Relaxed structures from a DFT study of Re on Si's site in Si3N4 (P63/m)

They can include metastable forms and reference structures, such as a clean host or a free molecule. Learned potentials proposed many of the starting structures, and made any amorphous part.

A periodic cell (N96ReSi71, charge -5, net moment 2 μB), relaxed in HSE06:
168
Lattice="0 -13.173 0 11.4082 -6.5865 0 -3.8027 6.5865 11.6245" pbc="T T T"
N 8.555 -15.231 0.74
Si 5.371 -14.714 0.731
Si 10.098 -14.364 0.732
N 5.188 -12.989 0.725
N 8.983 -11.251 0.724
N 1.391 -11.223 0.723
Si -0.194 -10.452 0.725
Si 7.387 -10.496 0.723
N 7.581 -8.852 0.718
N -0.067 -8.826 0.729
Re 5.51 -8.05 0.721
Si 9.075 -8.12 0.719
Si 2.52 -7.672 0.721
N 3.988 -6.901 0.72
N 9.021 -6.38 0.726
N 1.354 -6.338 0.721
N 5.27 -4.476 0.727
Si 3.626 -3.959 0.725
N 0.998 -2.15 0.709
N 3.779 -2.208 0.726
Si 2.416 -1.144 0.717
Si 0.174 -2.654 2.147
N 10.405 -17.632 2.185
Si 7.814 -15.804 2.175
N 6.213 -15.122 2.198
N 2.395 -13.363 2.168
N 10.017 -13.375 2.196
Si 5.184 -12.035 2.183
Si 9.813 -11.667 2.171
Si 2.248 -11.605 2.169
N 6.629 -11.098 2.19
N 3.844 -10.984 2.234
Si 4.201 -9.217 2.241
N 2.507 -8.598 2.23
N 10.007 -8.546 2.162
Si 1.372 -5.417 2.164
Si 8.965 -5.437 2.173
Si 6.051 -5.065 2.185
N -0.01 -4.372 2.175
N 2.776 -4.384 2.187
N 7.637 -4.33 2.192
N 6.353 -6.68 2.324
N 8.619 -15.317 3.644
Si 5.375 -14.699 3.643
Si 10.051 -14.33 3.624
N 1.382 -11.204 3.636
N 8.982 -11.209 3.633
Si -0.21 -10.508 3.611
Si 7.387 -10.504 3.622
Si 1.615 -8.135 3.582
Si 9.165 -8.11 3.61
Si 6.202 -7.746 3.58
N 1.403 -6.387 3.618
N 9.042 -6.383 3.644
Si 3.597 -3.906 3.629
N 0.997 -2.159 3.592
N 3.779 -2.186 3.64
Si 2.405 -1.141 3.608
N 5.195 -12.982 3.653
N 0.005 -8.793 3.666
N 7.6 -8.803 3.654
N 5.19 -4.547 3.65
N 4.855 -8.802 3.83
Si 0.189 -2.675 5.03
Si 5.173 -12.023 5.093
Si 2.203 -11.657 5.087
N 3.79 -10.993 5.147
N 6.593 -11.032 5.089
N 2.402 -8.57 5.106
N -1.404 -6.794 5.093
N 6.193 -6.799 5.121
Si 1.378 -5.446 5.064
Si 8.988 -5.437 5.078
Si -1.595 -5.07 5.075
Si 6.014 -5.091 5.072
N -0.002 -4.397 5.055
N 2.783 -4.424 5.082
N 7.608 -4.392 5.089
Si 7.811 -2.678 5.078
N -1.396 -1.981 5.067
N 6.225 -1.971 5.095
N 2.378 -0.209 5.066
N -1.018 2.176 5.086
Si 3.991 -9.268 5.17
N 8.613 -15.347 6.537
N 5.211 -12.977 6.546
N 1.366 -11.209 6.542
N 8.972 -11.208 6.529
Si -0.213 -10.505 6.538
Si 7.383 -10.503 6.536
N 7.584 -8.79 6.531
Si 1.579 -8.114 6.538
Si 9.174 -8.116 6.525
Si -1.389 -7.744 6.539
Si 6.203 -7.743 6.546
N 1.397 -6.388 6.527
N 9.019 -6.384 6.536
N 5.184 -4.617 6.54
Si 3.594 -3.925 6.535
N 1.003 -2.184 6.453
N 3.79 -2.207 6.518
Si 5.38 -1.529 6.545
Si 2.402 -1.16 6.523
N -0.015 -8.786 6.559
N 4.802 -8.766 6.618
N -0.012 -4.405 7.926
Si 0.186 -2.679 7.901
N 2.391 -0.218 7.947
Si 5.18 -12.025 8.003
N 3.798 -10.983 8.016
N 6.587 -11.006 7.99
Si 4.001 -9.266 8.047
N 2.412 -8.56 7.999
N -1.431 -6.792 7.986
N 6.207 -6.795 8.004
Si 1.372 -5.434 7.981
Si -1.599 -5.063 7.985
Si 6.016 -5.075 7.993
N 2.796 -4.449 7.979
N 7.61 -4.395 7.985
Si 7.805 -2.678 7.991
N -1.403 -1.984 7.96
N 6.222 -1.979 7.99
Si -2.421 1.139 7.998
Si 2.205 1.492 8.007
N -1.027 2.175 7.99
N 1.055 -2.217 9.24
N -0.026 -8.769 9.436
N 7.609 -8.795 9.417
Si 1.57 -8.111 9.444
N 1.389 -6.393 9.422
N -2.422 -4.617 9.434
N 5.187 -4.62 9.438
Si 3.591 -3.92 9.448
N 3.803 -2.218 9.404
N -2.396 0.2 9.447
N 5.241 0.2 9.433
N 1.38 2.034 9.428
Si -0.209 2.683 9.445
N -2.804 4.428 9.438
Si 7.392 -10.508 9.463
N 4.814 -8.731 9.471
Si -1.398 -7.726 9.45
Si 6.246 -7.743 9.466
Si -2.19 -1.55 9.484
Si 5.369 -1.525 9.453
Si 2.402 -1.162 9.49
N 2.553 -0.095 10.745
N 0.041 -4.397 10.839
Si 0.398 -2.63 10.829
N -1.296 -2.012 10.837
Si 5.161 -12.024 10.904
N 6.602 -11.047 10.89
N 3.832 -10.918 10.9
Si 4.009 -9.218 10.931
N 2.408 -8.535 10.89
N -1.411 -6.776 10.89
N 6.216 -6.789 10.895
Si 1.382 -5.447 10.892
Si 6.012 -5.081 10.902
Si -1.555 -5.017 10.901
N 2.829 -4.512 10.879
N 7.597 -4.372 10.879
Si 7.782 -2.655 10.893
N 6.208 -1.96 10.899
Si -2.43 1.169 10.902
Si 2.247 1.519 10.893
N -1.029 2.206 10.886

A periodic cell (N96ReSi71, charge -5, net moment 2 μB), relaxed in HSE06:
168
Lattice="0 -13.173 0 11.4082 -6.5865 0 -3.8027 6.5865 11.6245" pbc="T T T"
N 8.588 -15.263 0.739
Si 5.319 -14.711 0.729
Si 10.102 -14.353 0.736
N 5.286 -12.941 0.725
N 1.412 -11.185 0.723
N 8.953 -11.216 0.726
Si -0.162 -10.424 0.729
Si 7.344 -10.446 0.721
N -0.028 -8.79 0.731
N 7.559 -8.797 0.719
Si 9.084 -8.102 0.719
Re 5.567 -7.961 0.722
Si 2.41 -7.682 0.723
N 3.836 -6.76 0.722
N 9.034 -6.365 0.726
N 1.28 -6.325 0.722
Si 3.674 -5.079 0.723
N 5.325 -4.583 0.725
N 0.981 -2.124 0.71
N 3.792 -2.102 0.724
Si 2.464 -1.161 0.715
Si 0.178 -2.636 2.138
N 10.436 -17.616 2.185
Si 7.817 -15.801 2.174
N 6.229 -15.127 2.189
N 10.001 -13.362 2.195
N 2.355 -13.341 2.174
Si 5.203 -12.023 2.175
Si 2.249 -11.607 2.169
Si 9.787 -11.65 2.169
N 3.849 -10.971 2.221
N 6.623 -11.043 2.207
Si 4.19 -9.222 2.214
N 2.511 -8.576 2.23
N 9.998 -8.54 2.164
Si 1.311 -5.421 2.193
Si 9.014 -5.422 2.173
Si 6.101 -5.071 2.199
N 2.805 -4.55 2.182
N -0.037 -4.353 2.184
N 7.671 -4.343 2.2
N 6.276 -6.723 2.349
N 8.629 -15.32 3.644
Si 5.374 -14.71 3.618
Si 10.049 -14.319 3.627
N 5.203 -12.981 3.644
N 1.397 -11.173 3.64
N 8.979 -11.201 3.644
Si -0.198 -10.499 3.625
Si 7.392 -10.49 3.638
Si 1.606 -8.134 3.595
Si 9.181 -8.101 3.618
N 1.337 -6.405 3.638
N 9.047 -6.373 3.641
N 5.219 -4.542 3.642
Si 3.607 -3.925 3.566
N 1.004 -2.168 3.592
N 3.776 -2.2 3.634
Si 2.413 -1.141 3.584
N 0.002 -8.789 3.664
N 7.614 -8.788 3.682
Si 6.226 -7.735 3.661
N 4.873 -8.8 3.798
Si 0.202 -2.676 5.034
Si 5.181 -12.026 5.086
Si 2.211 -11.652 5.082
N 3.801 -10.99 5.137
N 6.595 -11.022 5.099
N 2.417 -8.561 5.103
N -1.411 -6.79 5.098
N 6.204 -6.782 5.15
Si 1.383 -5.446 5.069
Si 8.996 -5.428 5.081
Si -1.59 -5.066 5.08
Si 6.019 -5.067 5.079
N 0.003 -4.394 5.067
N 2.796 -4.435 5.053
N 7.617 -4.385 5.092
Si 7.815 -2.668 5.077
N -1.381 -1.972 5.073
N 6.228 -1.966 5.086
N 2.38 -0.204 5.051
N -1.008 2.177 5.096
Si 4.005 -9.268 5.152
N 8.621 -15.346 6.539
N 5.216 -12.974 6.544
N 1.374 -11.197 6.537
N 8.981 -11.2 6.534
Si 7.393 -10.5 6.543
N 7.596 -8.784 6.545
Si 1.587 -8.112 6.544
Si 9.189 -8.11 6.531
Si -1.384 -7.74 6.545
N 1.404 -6.387 6.532
N 9.024 -6.381 6.533
N 5.186 -4.605 6.539
Si 3.591 -3.922 6.509
N 1.013 -2.183 6.466
N 3.795 -2.202 6.508
Si 5.388 -1.527 6.535
Si 2.412 -1.156 6.495
Si -0.211 -10.502 6.558
N -0.009 -8.783 6.556
N 4.811 -8.761 6.605
Si 6.212 -7.739 6.57
N -0.001 -4.403 7.938
Si 0.204 -2.681 7.921
N 2.401 -0.2 7.916
Si 5.187 -12.018 7.998
N 3.808 -10.975 8.007
N 6.597 -11.005 7.995
Si 4.005 -9.256 8.042
N 2.416 -8.556 8.003
N -1.426 -6.791 7.992
N 6.198 -6.786 8.014
Si 1.381 -5.438 7.988
Si -1.589 -5.063 7.99
Si 6.017 -5.065 7.994
N 2.796 -4.438 7.963
N 7.613 -4.391 7.98
Si 7.814 -2.675 7.994
N -1.383 -1.973 7.97
N 6.232 -1.97 7.984
Si -2.417 1.143 7.998
Si 2.212 1.516 7.996
N -1.011 2.163 8.015
N 1.073 -2.215 9.275
N -0.029 -8.785 9.437
N 7.607 -8.79 9.424
N 1.398 -6.392 9.431
N -2.405 -4.588 9.43
N 5.18 -4.61 9.431
Si 3.592 -3.905 9.426
N 3.815 -2.203 9.377
Si 5.383 -1.516 9.445
Si 2.427 -1.15 9.407
N -2.462 0.183 9.43
N 5.244 0.21 9.437
N 1.411 2.04 9.433
N -2.799 4.42 9.444
Si 7.407 -10.5 9.46
N 4.825 -8.734 9.468
Si 1.568 -8.122 9.467
Si -1.391 -7.727 9.466
Si 6.245 -7.733 9.474
Si -2.197 -1.547 9.478
Si -0.198 2.664 9.505
N 2.475 -0.138 10.72
N -1.291 -1.99 10.842
Si 5.211 -12.01 10.905
N 6.634 -11.031 10.898
N 3.867 -10.931 10.889
Si 4.012 -9.216 10.929
N 2.425 -8.541 10.897
N -1.449 -6.755 10.879
N 6.2 -6.774 10.903
Si 1.401 -5.435 10.899
Si 5.985 -5.062 10.907
Si -1.553 -5.021 10.9
N 2.822 -4.456 10.859
N 0.046 -4.385 10.854
N 7.57 -4.353 10.873
Si 0.387 -2.635 10.859
Si 7.785 -2.636 10.906
N 6.197 -1.954 10.898
Si -2.491 1.166 10.875
Si 2.298 1.514 10.876
N -0.999 2.038 10.889
